Relaxed surfaces of Lu2Ca3Ge5 (Cmcm)

Miller indices refer to the conventional cell with roughly a = 4.4 Å, b = 53.6 Å, c = 3.9 Å. A slab's termination, or an adsorbate's site, needn't be the most stable one. Unless it was free, the lattice is the bulk crystal's, which may come from another functional.

A (010) slab (6 Ca, 10 Ge and 4 Lu atoms), relaxed in RPBE:
20
Lattice="3.9882 0 0 0 4.4234 0 0 0 40.1431" pbc="T T F"
Ca 0.997 0 7.694
Ge 2.991 2.212 8.282
Ge 0.997 2.212 9.983
Ca 2.991 0 10.739
Ca 0.997 2.212 13.236
Ge 2.991 0 13.966
Ge 0.997 0 15.752
Lu 2.991 2.212 16.243
Lu 0.997 0 18.635
Ge 2.991 2.212 19.137
Ge 0.997 2.212 21.006
Lu 2.991 0 21.508
Lu 0.997 2.212 23.9
Ge 2.991 0 24.392
Ge 0.997 0 26.177
Ca 2.991 2.212 26.907
Ca 0.997 0 29.404
Ge 2.991 2.212 30.16
Ge 0.997 2.212 31.861
Ca 2.991 0 32.449

A (010) slab with O added as an adsorbate (12 Ca, 20 Ge, 8 Lu and 1 O atoms), relaxed in RPBE with the first 32 atoms held:
41
Lattice="3.9882 4.4234 0 -3.9882 4.4234 0 0 0 40.1431" pbc="T T F"
Ca -2.991 4.423 6.444
Ca 0.997 4.423 6.444
Ge -0.997 2.212 7.032
Ge -0.997 6.635 7.032
Ge 0.997 2.212 8.733
Ge 0.997 6.635 8.733
Ca -0.997 4.423 9.489
Ca 2.991 4.423 9.489
Ca 0.997 2.212 11.986
Ca 0.997 6.635 11.986
Ge -0.997 4.423 12.716
Ge 2.991 4.423 12.716
Ge -2.991 4.423 14.502
Ge 0.997 4.423 14.502
Lu -0.997 2.212 14.993
Lu -0.997 6.635 14.993
Lu -2.991 4.423 17.385
Lu 0.997 4.423 17.385
Ge -0.997 2.212 17.887
Ge -0.997 6.635 17.887
Ge 0.997 2.212 19.756
Ge 0.997 6.635 19.756
Lu -0.997 4.423 20.258
Lu 2.991 4.423 20.258
Lu 0.997 2.212 22.65
Lu 0.997 6.635 22.65
Ge -0.997 4.423 23.142
Ge 2.991 4.423 23.142
Ge -2.991 4.423 24.927
Ge 0.997 4.423 24.927
Ca -0.997 2.212 25.657
Ca -0.997 6.635 25.657
Ca 0.997 4.506 28.139
Ca -2.991 4.381 28.163
Ge -0.932 2.274 28.912
Ge -1.062 6.697 28.912
Ge 0.997 6.654 30.524
Ge 0.997 1.892 30.677
Ca -0.832 4.31 31.32
Ca 2.826 4.31 31.32
O 0.997 3.285 31.974
